Relaxed structures from a DFT study of interstitial H near the interface of amorphous ZrO2 on amorphous Al2O3

They can include metastable forms and reference structures, such as a clean host or a free molecule. Learned potentials proposed many of the starting structures, and made any amorphous part.

A periodic cell (Al52HO158Zr40, charge +1), relaxed in r2SCAN:
251
Lattice="11 0 0 0 11 0 0 0 23.5601" pbc="T T T"
O 0.685 4.498 0.147
Al 3.245 7.134 0.092
Zr 10.995 6.542 0.191
Zr 4.6 2.236 0.419
Zr 1.087 9.459 0.399
O 9.587 3.087 0.53
O 3.696 5.408 0.548
O 7.072 7.251 0.485
O 2.287 0.14 0.581
Zr 8.111 1.776 0.835
Zr 4.467 9.975 1.048
O 10.082 8.283 1.071
Zr 8.02 8.908 1.084
O 1.658 7.543 1.261
O 4.361 7.771 1.409
O 8.6 10.924 1.405
O 7.415 4.977 1.589
O 0.833 1.931 1.667
O 6.3 9.827 1.762
Zr 5.328 5.778 1.873
O 4.337 1.057 1.984
O 4.981 3.658 1.989
O 10.194 5.85 2.116
Zr 10.989 3.788 2.171
O 0.754 9.799 2.405
O 6.951 1.602 2.59
O 3.322 9.862 2.717
Zr 2.077 0.591 2.771
O 1.61 4.316 3.064
Zr 10.627 8.047 3.077
O 8.482 8.935 3.129
Zr 2.964 7.924 3.263
Zr 8.27 5.332 3.399
O 3.929 6.137 3.371
O 6.636 6.7 3.365
Zr 7.409 10.775 3.484
Zr 5.182 2.381 3.585
O 9.481 3.594 3.581
O 1.242 7.047 3.909
O 3.306 1.581 4.117
O 9.078 0.731 4.192
O 6.928 3.907 4.212
O 9.379 6.949 4.4
O 0.981 0.748 4.469
O 6.034 9.553 4.463
Zr 2.647 4.993 4.606
O 4.393 3.906 4.689
Zr 7.444 7.936 4.876
Zr 8.356 2.495 5.026
O 10.899 8.957 4.974
O 6.494 1.412 5.133
O 3.42 8.381 5.171
Zr 10.413 10.835 5.52
O 1.801 3.396 5.639
O 8.455 9.679 5.634
O 7.512 5.965 5.693
Zr 2.352 1.415 5.978
Zr 5.809 4.755 5.976
Zr 10.887 7.143 6.076
O 1.588 5.918 6.169
Zr 4.768 9.449 6.159
O 4.16 0.423 6.305
O 10.047 1.965 6.278
O 10.183 5.166 6.293
O 4.15 5.911 6.443
O 7.7 3.447 6.715
O 6.499 8.307 6.668
O 1.319 10.861 6.771
O 4.855 3.256 7.183
Zr 0.737 4.122 7.214
Zr 5.777 1.427 7.428
Zr 8.484 5.239 7.535
O 1.095 8.087 7.459
O 7.801 0.806 7.631
O 9.367 7.328 7.639
Zr 7.822 9.694 7.572
O 9.944 10.456 7.574
Zr 2.875 6.909 7.678
O 1.6 2.33 7.921
O 5.836 10.367 7.932
O 6.421 5.308 7.967
O 3.758 8.754 7.98
Zr 9.566 1.612 8.252
O 10.011 3.733 8.428
Zr 0.775 9.88 8.448
O 1.549 5.449 8.55
O 4.024 1.032 8.918
Zr 5.097 4.228 9.018
O 6.205 2.441 9.207
O 4.098 6.07 9.418
O 0.031 0.749 9.52
O 8.427 9.299 9.486
Zr 4.337 10.065 9.547
O 8.612 5.59 9.566
Zr 2.27 1.786 9.793
O 3.228 3.649 9.811
O 2.218 10.437 9.834
Zr 9.5 7.452 9.894
O 0.082 8.731 10.046
O 8.945 2.169 10.124
O 5.812 8.515 10.153
O 2.303 7.422 10.292
Zr 2.124 5.348 10.5
O 0.826 3.713 10.642
Zr 9.619 4.054 10.608
O 5.865 10.971 10.696
Zr 5.636 1.914 11.096
O 5.615 4.072 11.058
O 10.693 6.078 11.08
Zr 4.507 7.28 11.067
Zr 7.32 9.628 11.171
Zr 10.211 0.848 11.454
O 3.734 1.585 11.495
O 3.706 9.127 11.473
O 8.491 7.849 11.581
Zr 1.587 8.961 11.558
O 1.305 1.443 11.772
O 8.25 0.347 11.943
O 8.27 4.474 12.138
O 3.279 5.932 12.206
O 6.201 6.586 12.197
O 10.18 2.725 12.271
Al 6.549 4.854 12.261
O 10.961 10.103 12.304
Al 0.885 3.18 12.369
Al 2.743 1.24 12.937
O 6.474 2.111 12.935
Al 10.805 6.297 12.858
O 1.17 7.469 13.031
Al 7.597 7.352 13.1
O 7.019 9.103 13.15
O 0.695 4.792 13.208
O 2.124 10.474 13.413
Al 8.139 1.366 13.503
O 2.221 2.909 13.555
O 9.141 6.329 13.682
Al 2.773 6.609 13.801
O 9.842 0.75 13.878
O 4.2 0.687 13.954
O 6.651 4.664 14.024
Al 8.433 4.566 14.112
Al 0.329 10.67 14.054
O 3.589 8.205 14.16
Al 5.644 1.553 14.424
Al 3.566 10.005 14.417
O 8.667 2.838 14.459
O 7.065 0.485 14.706
O 4.402 5.896 14.673
Al 1.542 4.081 14.834
Al 6.939 9.717 14.792
O 6.806 7.333 14.897
O 0.897 1.173 15.097
Al 10.241 2.117 15.098
O 1.967 5.822 15.24
Al 4.96 7.542 15.172
Al 5.44 4.659 15.283
O 5.26 9.54 15.394
O 10.84 9.635 15.401
O 5.237 2.89 15.514
O 10.854 3.819 15.492
O 8.259 9.185 15.832
O 8.429 5.211 15.96
O 3.048 10.661 16.046
Al 8.209 7.306 16.084
Al 2.245 1.34 16.206
O 2.416 3.179 16.176
O 9.979 7.066 16.383
O 9.653 1.222 16.516
Al 9.35 10.425 16.547
Al 10.23 5.167 16.595
Al 0.043 8.436 16.671
O 4.392 7.464 16.843
Al 2.221 6.212 16.976
Al 4.626 10.295 16.968
O 5.854 4.875 17.065
O 5.3 0.828 17.218
Al 5.508 2.505 17.278
O 1.61 7.889 17.338
O 7.259 2.849 17.521
Al 7.653 4.644 17.497
O 0.697 5.482 17.527
H 2.439 10.195 17.473
O 7.367 7.18 17.679
Al 8.511 1.653 17.756
O 10.374 9.689 17.821
O 8.04 10.964 17.827
O 2.49 1.493 17.933
Al 2.538 3.369 17.968
Al 5.643 7.672 18.023
O 9.563 4.356 18.099
O 3.192 5.195 18.058
O 5.572 9.425 18.218
O 2.754 10.009 18.393
O 4.383 3.163 18.575
Al 4.898 5.001 18.639
Al 2 8.496 18.953
Al 6.978 10.207 18.966
O 1.154 3.541 19.118
Al 0.126 5.049 19.206
O 7.586 5.094 19.239
O 9.111 2.057 19.335
O 5.32 6.611 19.363
Al 10.653 10.37 19.444
Al 2.62 0.524 19.488
Al 7.986 6.911 19.467
O 9.72 6.77 19.66
O 7.678 8.791 19.738
O 0.805 0.642 19.753
Al 8.797 3.835 19.778
O 0.598 8.955 19.899
O 1.133 6.281 20.11
O 3.055 7.913 20.169
O 6.684 0.431 20.266
Al 0.927 2.334 20.401
O 5.3 4.444 20.441
O 2.691 2.009 20.489
Al 3.937 3.215 20.581
Al 10.938 7.504 20.645
O 9.398 10.779 20.579
Al 8.238 1.29 20.733
O 10.264 4.215 20.729
O 3.735 10.613 20.665
Al 2.676 6.302 21.02
O 7.817 3.057 21.068
Al 5.682 6.069 21.198
O 7.253 6.908 21.198
O 2.938 4.521 21.343
Al 5.243 0.282 21.417
Al 7.224 8.643 21.45
Al 3.946 8.864 21.393
O 5.039 2.213 21.562
O 5.642 9.357 21.665
Al 6.347 3.446 21.856
O 4.294 6.946 21.946
O 0.391 2.396 22.111
O 10.987 8.028 22.326
Al 9.477 10.621 22.34
O 8.423 1.01 22.495
Al 10.299 3.841 22.567
O 6.318 5.049 22.615
O 1.904 6.346 22.648
O 8.368 9.279 22.612
O 9.371 5.48 22.934
O 3.076 8.925 23.026
Al 2.445 4.539 23.121
O 0.028 10.939 23.065
O 5.023 0.331 23.189
O 2.72 2.765 23.428
Al 1.229 1.519 23.495
O 6.544 2.669 23.499
Al 7.704 5.696 23.515

A periodic cell (Al52HO158Zr40, charge +1), relaxed in r2SCAN:
251
Lattice="11 0 0 0 11 0 0 0 23.5601" pbc="T T T"
O 0.69 4.503 0.143
Al 3.259 7.132 0.108
Zr 0.004 6.553 0.174
Zr 4.61 2.242 0.436
Zr 1.1 9.463 0.392
O 9.593 3.085 0.522
O 7.057 7.232 0.514
O 2.3 0.144 0.58
O 3.715 5.406 0.556
Zr 8.123 1.765 0.828
O 10.079 8.282 1.049
Zr 8.015 8.901 1.07
Zr 4.47 9.975 1.058
O 1.651 7.545 1.28
O 4.365 7.77 1.426
O 8.601 10.913 1.401
O 7.427 4.968 1.597
O 0.836 1.933 1.662
O 6.303 9.816 1.768
Zr 5.344 5.786 1.886
O 4.335 1.057 1.998
O 4.995 3.656 1.998
O 10.207 5.857 2.11
Zr 10.996 3.795 2.166
O 0.746 9.807 2.396
O 6.957 1.594 2.586
O 3.318 9.861 2.725
Zr 2.078 0.595 2.77
O 1.617 4.317 3.062
Zr 10.631 8.049 3.06
O 8.486 8.925 3.117
Zr 2.962 7.922 3.272
Zr 8.282 5.331 3.403
O 3.93 6.137 3.378
O 6.637 6.692 3.376
Zr 7.419 10.767 3.478
Zr 5.187 2.374 3.591
O 9.491 3.597 3.58
O 1.237 7.051 3.923
O 3.299 1.592 4.118
O 9.083 0.733 4.184
O 6.938 3.907 4.214
O 9.384 6.95 4.396
O 0.982 0.749 4.47
O 6.035 9.547 4.459
Zr 2.655 4.986 4.608
O 4.402 3.905 4.69
Zr 7.45 7.936 4.877
Zr 8.359 2.494 5.023
O 10.895 8.962 4.964
O 6.497 1.414 5.135
O 3.419 8.37 5.183
Zr 10.412 10.835 5.517
O 1.801 3.398 5.643
O 8.45 9.687 5.626
O 7.52 5.967 5.696
Zr 2.349 1.415 5.979
Zr 5.82 4.752 5.976
Zr 10.899 7.147 6.062
O 1.596 5.918 6.169
Zr 4.772 9.448 6.155
O 4.163 0.419 6.288
O 10.041 1.965 6.277
O 10.188 5.174 6.293
O 4.156 5.904 6.45
O 7.707 3.452 6.714
O 6.504 8.306 6.667
O 1.316 10.862 6.774
O 4.858 3.256 7.18
Zr 0.737 4.134 7.218
Zr 5.768 1.425 7.426
Zr 8.488 5.247 7.537
O 1.096 8.091 7.452
O 7.794 0.81 7.639
O 9.367 7.335 7.642
Zr 7.821 9.697 7.572
O 9.937 10.457 7.571
Zr 2.879 6.911 7.669
O 1.579 2.332 7.914
O 5.831 10.364 7.929
O 6.423 5.309 7.968
O 3.756 8.753 7.98
Zr 9.559 1.621 8.25
O 10.008 3.745 8.43
Zr 0.763 9.879 8.447
O 1.536 5.471 8.557
O 4 1.024 8.885
Zr 5.09 4.236 9.014
O 6.188 2.441 9.21
O 4.088 6.08 9.425
O 0.015 0.75 9.518
O 8.412 9.305 9.492
Zr 4.325 10.067 9.541
O 8.604 5.599 9.571
Zr 2.258 1.789 9.779
O 3.213 3.661 9.78
O 2.206 10.438 9.833
Zr 9.491 7.462 9.895
O 0.078 8.729 10.049
O 8.935 2.183 10.123
O 5.799 8.515 10.163
O 2.299 7.423 10.329
Zr 2.123 5.349 10.502
O 0.82 3.719 10.638
Zr 9.61 4.065 10.611
O 5.848 10.977 10.685
Zr 5.635 1.918 11.095
O 5.599 4.081 11.055
O 10.677 6.082 11.089
Zr 4.486 7.291 11.08
Zr 7.299 9.633 11.179
Zr 10.193 0.853 11.452
O 3.718 1.621 11.451
O 3.698 9.143 11.475
O 8.481 7.865 11.587
Zr 1.58 8.977 11.57
O 1.296 1.443 11.758
O 8.226 0.358 11.934
O 8.25 4.487 12.145
O 3.275 5.93 12.238
O 6.184 6.599 12.222
O 10.174 2.731 12.272
Al 6.527 4.863 12.263
O 10.951 10.114 12.304
Al 0.884 3.172 12.358
Al 2.752 1.232 12.904
O 6.483 2.139 12.928
Al 10.797 6.295 12.864
O 1.154 7.473 13.047
Al 7.601 7.37 13.1
O 0.692 4.785 13.202
O 7 9.122 13.169
O 2.125 10.485 13.405
Al 8.122 1.37 13.501
O 2.226 2.901 13.544
O 9.134 6.332 13.686
O 4.263 0.664 13.822
Al 2.737 6.624 13.818
O 9.811 0.748 13.869
O 6.61 4.644 14.029
Al 8.404 4.569 14.105
Al 0.323 10.688 14.051
O 3.576 8.207 14.155
Al 5.633 1.567 14.391
Al 3.602 10.039 14.416
O 8.645 2.845 14.456
O 7.042 0.511 14.725
Al 1.515 4.068 14.815
O 4.386 5.921 14.764
Al 6.899 9.749 14.824
O 6.839 7.309 14.874
O 0.852 1.205 15.075
Al 10.213 2.122 15.085
Al 5.03 7.6 15.066
O 1.909 5.821 15.246
Al 5.42 4.632 15.302
O 5.225 9.503 15.406
O 10.826 9.655 15.396
O 10.827 3.825 15.486
O 5.214 2.848 15.555
O 8.238 9.184 15.834
O 3.074 10.802 15.946
O 8.406 5.212 15.951
Al 8.251 7.297 16.049
Al 2.175 1.333 16.218
O 2.371 3.199 16.177
O 10.018 7.063 16.351
O 9.636 1.234 16.509
Al 9.328 10.433 16.543
Al 10.172 5.132 16.596
Al 0.057 8.464 16.665
O 4.636 7.417 16.846
H 4.324 6.501 16.936
Al 2.007 6.165 16.987
O 5.836 4.893 17.08
Al 4.33 10.373 17.19
Al 5.474 2.471 17.329
O 1.639 7.886 17.316
O 5.25 0.806 17.473
Al 7.633 4.667 17.519
O 7.218 2.857 17.56
O 0.586 5.447 17.596
O 7.472 7.114 17.68
Al 8.502 1.675 17.752
O 10.342 9.681 17.812
O 8.02 10.988 17.81
O 2.44 1.525 17.934
O 3.218 5.312 17.948
Al 2.509 3.359 17.964
O 9.484 4.307 18.083
Al 5.854 7.735 18.134
O 5.548 9.425 18.168
O 2.961 10.054 18.381
O 4.321 3.222 18.575
Al 4.894 5.005 18.67
Al 2.135 8.63 18.874
Al 6.896 10.276 18.91
O 1.162 3.565 19.157
O 9.119 2.021 19.34
Al 0.088 5.048 19.293
O 7.581 5.096 19.283
O 5.344 6.62 19.361
Al 10.672 10.36 19.422
Al 2.647 0.486 19.453
Al 8.044 6.882 19.502
O 0.821 0.623 19.749
O 9.771 6.785 19.678
O 7.551 8.775 19.657
Al 8.763 3.791 19.775
O 0.675 8.965 19.82
O 1.137 6.227 20.171
O 3.047 7.903 20.163
O 6.674 0.412 20.293
Al 0.964 2.3 20.396
O 5.288 4.452 20.442
O 2.716 1.985 20.468
Al 3.927 3.214 20.6
Al 0.026 7.542 20.618
O 9.402 10.719 20.564
Al 8.241 1.253 20.73
O 10.206 4.213 20.737
O 3.714 10.619 20.753
O 7.782 3.009 21.044
Al 2.688 6.306 21.036
Al 5.707 6.074 21.205
O 7.279 6.93 21.208
O 2.942 4.518 21.36
Al 7.21 8.673 21.41
Al 3.933 8.868 21.398
Al 5.233 0.278 21.451
O 5.03 2.22 21.586
O 5.631 9.351 21.695
Al 6.348 3.435 21.866
O 4.305 6.94 21.945
O 0.411 2.406 22.098
O 0.037 8.067 22.305
Al 9.499 10.593 22.329
O 8.458 0.995 22.487
Al 10.308 3.841 22.567
O 6.35 5.046 22.6
O 8.362 9.269 22.593
O 1.922 6.352 22.671
O 9.382 5.49 22.94
O 3.083 8.915 23.047
Al 2.455 4.54 23.135
O 0.042 10.945 23.058
O 5.064 0.341 23.224
O 2.729 2.766 23.438
Al 1.239 1.521 23.491
O 6.56 2.67 23.505
Al 7.716 5.693 23.527

A periodic cell (Al52HO158Zr40, net moment 1 μB), relaxed in r2SCAN:
251
Lattice="11 0 0 0 11 0 0 0 23.5601" pbc="T T T"
O 0.725 4.49 0.104
Zr 0.046 6.559 0.138
Al 3.301 7.115 0.095
Zr 4.643 2.195 0.43
Zr 1.176 9.447 0.417
O 9.637 3.101 0.513
O 2.366 0.138 0.6
O 3.712 5.38 0.564
Zr 8.198 1.75 0.865
O 10.23 8.362 1.009
Zr 8.127 8.895 1.12
Zr 4.557 9.925 1.068
O 1.754 7.52 1.246
O 7.354 5.25 1.4
O 4.444 7.72 1.403
O 8.686 10.922 1.44
O 0.884 1.921 1.648
O 6.376 9.821 1.788
Zr 5.261 5.725 1.949
O 4.394 1.041 2.015
O 4.997 3.639 1.991
Zr 0.042 3.792 2.138
O 10.287 5.851 2.066
O 0.852 9.772 2.432
O 7.005 1.637 2.613
O 3.389 9.84 2.717
Zr 2.119 0.572 2.769
O 1.64 4.296 3.101
Zr 10.53 8.044 3.065
Zr 8.35 5.459 3.157
O 8.543 9.043 3.205
Zr 2.887 7.941 3.275
O 3.877 6.165 3.422
O 6.638 6.764 3.358
O 9.477 3.647 3.473
Zr 7.428 10.793 3.531
Zr 5.202 2.374 3.605
O 1.174 7.062 3.962
O 3.32 1.577 4.133
O 9.088 0.825 4.196
O 6.953 4.04 4.156
O 9.331 6.932 4.42
O 0.991 0.756 4.468
O 6.002 9.578 4.476
O 4.406 3.911 4.705
Zr 2.649 4.987 4.652
Zr 7.413 7.95 4.884
Zr 8.343 2.611 4.962
O 10.835 8.985 5
O 6.49 1.493 5.138
O 3.371 8.415 5.18
Zr 10.385 10.878 5.501
O 8.383 9.792 5.625
O 1.797 3.394 5.689
O 7.391 6.088 5.846
Zr 2.342 1.42 5.985
Zr 5.814 4.754 6.008
Zr 10.899 7.16 6.045
O 1.572 5.913 6.195
Zr 4.737 9.464 6.167
O 4.152 0.44 6.323
O 10.021 2.044 6.288
O 10.148 5.203 6.315
O 4.131 5.915 6.472
O 7.649 3.523 6.671
O 6.473 8.38 6.689
O 1.302 10.882 6.787
O 4.794 3.249 7.231
Zr 0.677 4.132 7.228
Zr 5.737 1.444 7.489
Zr 8.428 5.31 7.545
O 1.073 8.091 7.466
Zr 7.789 9.755 7.573
O 9.912 10.501 7.558
O 7.767 0.864 7.677
Zr 2.855 6.899 7.703
O 9.326 7.381 7.654
O 1.502 2.337 7.973
O 3.735 8.746 8.003
O 5.795 10.397 7.978
O 6.372 5.247 8.062
Zr 9.554 1.649 8.253
O 9.943 3.778 8.446
Zr 0.712 9.889 8.438
O 1.528 5.436 8.573
O 3.905 1.021 8.925
Zr 5.042 4.172 9.08
O 6.099 2.392 9.307
O 4.045 6.035 9.465
O 8.399 9.379 9.501
O 10.961 0.745 9.558
O 8.542 5.634 9.581
Zr 4.276 10.075 9.564
Zr 2.188 1.768 9.814
O 3.154 3.61 9.923
Zr 9.443 7.492 9.873
O 2.146 10.421 9.856
O 0.042 8.733 10.034
O 8.907 2.203 10.132
O 5.769 8.518 10.181
O 2.271 7.422 10.321
Zr 2.067 5.35 10.529
O 0.712 3.764 10.634
Zr 9.534 4.101 10.609
O 5.78 10.977 10.713
O 10.606 6.124 11.075
Zr 4.442 7.29 11.084
O 5.535 4.025 11.158
Zr 7.261 9.663 11.162
Zr 5.557 1.889 11.282
Zr 10.088 0.911 11.486
O 8.414 7.863 11.549
Zr 1.524 8.999 11.54
O 3.665 9.134 11.497
O 3.675 1.462 11.629
O 1.198 1.495 11.793
O 8.103 0.454 11.972
O 8.167 4.483 12.164
O 6.126 6.619 12.239
O 10.093 2.78 12.31
Al 0.785 3.245 12.349
Al 6.454 4.892 12.305
O 3.233 5.935 12.256
O 10.868 10.126 12.284
Al 10.71 6.353 12.846
Al 2.567 1.305 13.014
O 1.086 7.505 13.027
Al 7.558 7.386 13.082
O 7.048 9.142 13.143
O 6.207 1.934 13.188
O 0.596 4.858 13.187
O 2.093 10.431 13.293
O 2.154 3.034 13.482
Al 7.973 1.331 13.609
O 9.052 6.367 13.678
Al 2.649 6.626 13.804
O 9.753 0.732 13.89
Al 0.26 10.652 14.015
Al 8.346 4.559 14.111
O 6.561 4.692 14.056
O 3.492 8.164 14.151
Al 3.49 9.946 14.323
O 3.766 0.905 14.398
O 8.574 2.827 14.48
Al 5.477 1.369 14.824
Al 1.467 4.109 14.792
Al 6.914 9.649 14.819
O 7.055 0.418 14.867
O 0.937 1.177 14.932
O 4.325 5.949 14.875
O 6.758 7.429 14.922
Al 10.196 2.107 15.053
O 1.841 5.842 15.23
Al 4.907 7.611 15.178
O 5.154 9.612 15.177
O 10.794 3.805 15.444
Al 5.396 4.678 15.36
O 10.898 9.618 15.402
O 5.222 2.94 15.641
O 8.28 9.171 15.843
O 8.368 5.219 15.945
Al 2.407 1.343 15.97
O 2.811 10.35 15.967
O 2.371 3.21 16.093
Al 8.203 7.292 16.086
O 9.976 7.023 16.349
H 2.131 9.804 16.376
O 9.672 1.22 16.509
Al 10.158 5.108 16.583
Al 9.309 10.435 16.58
Al 0.006 8.403 16.675
O 5.083 0.711 16.774
O 4.513 7.937 16.891
Al 2.068 6.146 16.971
O 5.898 5.007 17.078
Al 4.481 10.004 17.099
Al 5.442 2.332 17.313
O 1.624 7.878 17.302
Al 7.627 4.566 17.495
O 7.165 2.755 17.588
O 0.594 5.433 17.558
O 2.547 1.438 17.748
O 7.461 7.263 17.729
Al 8.564 1.689 17.782
O 10.345 9.648 17.81
Al 2.537 3.291 17.885
O 8.092 10.987 17.907
O 9.461 4.167 17.978
O 3.188 5.207 17.95
Al 5.782 7.778 18.098
O 5.773 9.531 18.309
O 3.085 9.98 18.351
O 4.362 3.13 18.492
Al 4.879 5.02 18.572
Al 2.194 8.587 18.863
O 1.182 3.495 19.083
Al 7.184 10.146 19.148
O 7.648 5.102 19.212
Al 2.738 0.454 19.348
Al 0.183 5.025 19.269
O 5.325 6.633 19.321
O 9.171 2.052 19.364
Al 10.731 10.342 19.404
Al 8.097 6.899 19.491
O 9.843 6.711 19.599
O 0.916 0.589 19.653
Al 8.814 3.823 19.758
O 0.721 8.939 19.785
O 7.785 8.708 19.943
O 1.22 6.215 20.116
O 3.089 7.9 20.172
O 6.774 0.439 20.34
Al 1.028 2.253 20.349
O 5.287 4.432 20.301
O 2.79 1.964 20.35
Al 3.985 3.199 20.562
Al 0.066 7.502 20.564
O 9.499 10.787 20.551
O 10.273 4.229 20.7
O 3.801 10.608 20.713
Al 8.323 1.303 20.763
Al 2.746 6.289 21.022
O 7.851 3.063 21.069
Al 5.696 6.007 21.101
O 7.336 6.737 21.184
O 2.983 4.486 21.341
Al 4.007 8.852 21.387
Al 5.321 0.218 21.45
O 5.073 2.219 21.588
O 5.712 9.307 21.687
Al 7.276 8.448 21.753
Al 6.407 3.379 21.917
O 4.348 6.902 21.918
O 0.467 2.391 22.051
O 0.06 8.016 22.244
Al 9.599 10.639 22.315
O 8.584 1.058 22.505
Al 10.339 3.84 22.538
O 6.264 5 22.548
O 1.964 6.332 22.64
O 8.494 9.362 22.65
O 9.404 5.502 22.899
O 3.151 8.901 23.033
O 0.154 10.946 23.035
Al 2.485 4.514 23.105
O 5.109 0.308 23.218
Al 7.668 5.843 23.257
O 2.769 2.74 23.415
Al 1.288 1.498 23.475
O 6.606 2.629 23.541
O 7.139 7.517 23.535
